Relaxed structures from a DFT study of Ti(NMe2)4 adsorbed on bare Ti(0001)

They can include metastable forms and reference structures, such as a clean host or a free molecule. Learned potentials proposed many of the starting structures, and made any amorphous part.

A slab (C8H24N4Ti65, net moment 9.3 μB), relaxed in rev-vdW-DF2 with the first 32 atoms held:
101
Lattice="11.6682 0 0 -5.8341 10.1049 0 0 0 30.8884" pbc="T T F"
Ti 0 1.684 4.982
Ti 2.917 1.684 4.982
Ti 5.834 1.684 4.982
Ti 8.751 1.684 4.982
Ti -1.459 4.211 4.982
Ti 1.459 4.211 4.982
Ti 4.375 4.211 4.982
Ti 7.293 4.211 4.982
Ti -2.917 6.737 4.982
Ti 0 6.737 4.982
Ti 2.917 6.737 4.982
Ti 5.834 6.737 4.982
Ti -4.375 9.262 4.982
Ti -1.459 9.262 4.982
Ti 1.459 9.262 4.982
Ti 4.375 9.262 4.982
Ti 1.459 0.842 7.287
Ti 4.375 0.842 7.287
Ti 7.293 0.842 7.287
Ti 10.209 0.842 7.287
Ti 0 3.369 7.287
Ti 2.918 3.369 7.287
Ti 5.834 3.369 7.287
Ti 8.751 3.369 7.287
Ti -1.459 5.895 7.287
Ti 1.459 5.895 7.287
Ti 4.375 5.895 7.287
Ti 7.293 5.895 7.287
Ti -2.917 8.421 7.287
Ti 0 8.421 7.287
Ti 2.918 8.421 7.287
Ti 5.834 8.421 7.287
Ti 8.681 1.622 9.622
Ti 0.051 1.752 9.638
Ti -2.904 6.601 9.638
Ti 2.934 6.738 9.64
Ti -1.324 9.321 9.588
Ti -4.53 9.367 9.585
Ti 2.882 1.583 9.685
Ti 5.833 1.747 9.69
Ti -1.425 4.149 9.671
Ti 4.373 4.171 9.663
Ti 1.424 4.266 9.669
Ti 7.221 4.316 9.657
Ti -0.028 6.812 9.689
Ti 1.422 9.216 9.737
Ti 4.4 9.18 9.69
Ti 5.976 6.819 9.763
Ti -2.947 8.518 11.541
Ti 8.656 3.299 11.732
Ti 10.218 0.903 11.754
Ti 5.902 3.431 11.831
Ti 1.488 5.946 11.824
Ti 4.386 5.866 11.771
Ti 2.897 8.398 11.828
Ti 4.361 0.83 11.908
Ti 7.234 0.784 11.894
Ti 0.065 3.33 11.871
Ti 2.883 3.288 11.854
Ti -1.409 5.883 11.877
Ti -0.168 8.386 12.035
Ti 7.435 5.935 12.11
Ti 5.778 8.317 12.216
Ti 1.497 0.979 12.252
H -4.333 9.249 12.521
H 5.782 0.015 13.012
H -0.16 1.718 12.96
C -2.051 7.541 13.309
N -2.686 6.242 13.508
C 3.114 1.72 13.688
H 4.14 1.324 13.953
H -1.216 7.697 14.046
H 3.106 2.759 14.104
Ti -3.605 8.929 14.238
N 2.058 0.912 14.267
N 6.108 8.099 14.358
H 5.018 9.931 14.51
H 6.741 6.065 14.553
H 8.82 4.553 14.776
H -1.252 5.36 14.825
C -2.343 5.531 14.753
H 4.991 6.333 14.775
H 4.088 8.471 14.944
C 5.995 6.762 14.965
C 5.084 8.948 15.004
H 1.117 2.58 15.18
H -1.232 9.636 15.213
C 1.418 1.545 15.426
H -2.654 6.129 15.629
H 0.517 0.997 15.724
H 6.147 6.793 16.062
N -2.97 8.761 16.071
H 5.315 9.111 16.077
C -1.626 9.302 16.191
H 2.113 1.569 16.285
H -0.911 8.545 16.578
H 4.242 0.072 16.871
H -4.551 8.063 17.274
C -3.508 8.397 17.359
H -2.927 7.578 17.833
H -3.485 9.253 18.064

A slab (C8H24N4Ti65, net moment 2.4 μB), relaxed in vdW-DF2 with the first 32 atoms held:
101
Lattice="11.8977 0 0 -5.9488 10.3037 0 0 0 31.496" pbc="T T F"
Ti 0 1.717 5.08
Ti 2.975 1.717 5.08
Ti 5.949 1.717 5.08
Ti 8.924 1.717 5.08
Ti -1.487 4.294 5.08
Ti 1.487 4.294 5.08
Ti 4.461 4.294 5.08
Ti 7.436 4.294 5.08
Ti -2.975 6.869 5.08
Ti 0 6.869 5.08
Ti 2.975 6.869 5.08
Ti 5.949 6.869 5.08
Ti -4.461 9.445 5.08
Ti -1.487 9.445 5.08
Ti 1.487 9.445 5.08
Ti 4.461 9.445 5.08
Ti 1.487 0.859 7.43
Ti 4.461 0.859 7.43
Ti 7.436 0.859 7.43
Ti 10.41 0.859 7.43
Ti 0 3.435 7.43
Ti 2.975 3.435 7.43
Ti 5.949 3.435 7.43
Ti 8.924 3.435 7.43
Ti -1.487 6.011 7.43
Ti 1.487 6.011 7.43
Ti 4.461 6.011 7.43
Ti 7.436 6.011 7.43
Ti -2.975 8.586 7.43
Ti 0 8.586 7.43
Ti 2.975 8.586 7.43
Ti 5.949 8.586 7.43
Ti 8.85 1.651 9.797
Ti 0.04 1.777 9.814
Ti 4.46 4.248 9.844
Ti 7.378 4.396 9.828
Ti -2.962 6.762 9.849
Ti 2.982 6.859 9.829
Ti -4.609 9.548 9.776
Ti -1.373 9.481 9.8
Ti 2.934 1.623 9.901
Ti 5.95 1.755 9.887
Ti -1.462 4.246 9.877
Ti 1.468 4.336 9.858
Ti -0.011 6.919 9.87
Ti 6.079 6.952 9.948
Ti 1.453 9.405 9.915
Ti 4.496 9.357 9.879
Ti -3.048 8.705 11.85
Ti 10.41 0.914 11.972
Ti 8.823 3.337 11.956
Ti 6.029 3.499 12.043
Ti 4.474 5.974 12.001
Ti 2.97 8.552 12.049
Ti 7.402 0.794 12.124
Ti 0.073 3.391 12.09
Ti 2.96 3.376 12.099
Ti -1.437 6.026 12.123
Ti 1.505 6.047 12.06
Ti 4.452 0.842 12.151
Ti -0.13 8.555 12.22
Ti 7.553 6.011 12.317
Ti 1.571 1.026 12.53
Ti 5.872 8.419 12.499
H -4.471 9.447 12.847
H -0.159 1.735 13.16
H -0.033 10.3 13.23
C -2.191 7.685 13.631
N -2.782 6.336 13.766
C 3.216 1.746 14.041
H 4.199 1.31 14.321
H -1.376 7.828 14.366
H 3.228 2.771 14.451
N 2.098 0.966 14.592
Ti -3.726 9.147 14.624
N 6.169 8.338 14.737
H 5.098 10.191 14.894
H 8.975 4.622 15.022
C -2.474 5.618 15.041
H 6.793 6.304 14.991
H -1.391 5.51 15.183
H 5.065 6.575 15.242
H 4.152 8.761 15.328
C 6.063 7.001 15.4
C 5.146 9.22 15.387
H 1.181 2.66 15.511
H -1.067 9.636 15.691
C 1.456 1.628 15.759
H -2.87 6.175 15.898
H 0.549 1.102 16.051
N -2.956 8.996 16.441
H 6.23 7.074 16.483
H 5.375 9.38 16.451
H 2.144 1.64 16.613
C -1.544 9.365 16.637
H -0.968 8.533 17.072
H -1.446 10.227 17.314
H -4.666 8.527 17.597
C -3.601 8.719 17.726
H -3.156 7.84 18.22
H -3.495 9.568 18.419
